Relaxed crystal structures

ScHfRuRh (F-43m), relaxed in r2SCAN:
{"group": "F-43m", "cell": {"a": 6.438}, "sites": [["Sc", "4a", 0, 0, 0], ["Hf", "4b", 0.5, 0.5, 0.5], ["Ru", "4c", 0.25, 0.25, 0.25], ["Rh", "4d", 0.75, 0.75, 0.75]]}
